Relaxed structures: P63/mmc Dy(10-10) on P63/mmc MnAs(10-10)

1 cell of Dy(10-10) on 1 of MnAs(10-10), with [1-210] along [1-210]; the film is strained by +3.2% and +2.2% in the plane and −1.8% along its normal. The learned potential PET-MAD placed the film on the substrate, for up to three pairs of terminations. DFT then relaxed up to 6 Å on each side of the interface, with the rest of the substrate held and the rest of the film rigid, and the same atoms of each slab alone.

The interface (8 As, 8 Dy and 8 Mn atoms), relaxed in r2SCAN+rVV10:
24
Lattice="3.736 0 0 0 5.6858 0 0 0 38.4" pbc="T T F"
As 0 1.421 7.541
Mn 1.868 0 8.62
Mn 1.868 2.843 8.62
As 0 4.264 9.698
As 1.868 1.421 10.777
Mn 0 0 11.855
Mn 0 2.843 11.855
As 1.868 4.264 12.934
As 0 1.421 14.012
Mn 1.868 0.002 15.098
Mn 1.868 2.841 15.097
As 0 4.264 16.125
As 1.869 1.421 17.307
Mn 0.001 2.874 18.249
Mn 0.001 5.654 18.249
As 1.869 4.264 19.423
Dy 1.869 1.421 20.428
Dy 0.001 4.263 21.589
Dy 0.002 1.42 23.624
Dy 1.869 4.263 24.625
Dy 1.872 1.42 26.737
Dy 0 4.265 27.745
Dy 3.731 1.418 29.738
Dy 1.862 4.265 30.75

The slab of P63/mmc MnAs(10-10) alone (8 As and 8 Mn atoms), relaxed in r2SCAN+rVV10:
16
Lattice="3.736 0 0 0 5.6858 0 0 0 25.6" pbc="T T F"
As 0 1.421 6.868
Mn 1.868 0 7.947
Mn 1.868 2.843 7.947
As 0 4.264 9.025
As 1.868 1.421 10.104
Mn 0 0 11.182
Mn 0 2.843 11.182
As 1.868 4.264 12.261
As 0 1.421 13.339
Mn 1.868 0.011 14.423
Mn 1.868 2.832 14.424
As 0 4.264 15.422
As 1.868 1.421 16.66
Mn 0 2.905 17.6
Mn 0 5.624 17.601
As 1.868 4.264 18.712

The strained slab of P63/mmc Dy(10-10) alone (8 Dy atoms), relaxed in r2SCAN+rVV10:
8
Lattice="3.736 0 0 0 5.6858 0 0 0 24" pbc="T T F"
Dy 1.869 1.422 6.977
Dy 0.001 4.264 7.998
Dy 0.001 1.422 9.922
Dy 1.869 4.265 10.952
Dy 1.874 1.423 13.087
Dy 0.002 4.268 14.094
Dy 3.732 1.421 16.087
Dy 1.863 4.267 17.099
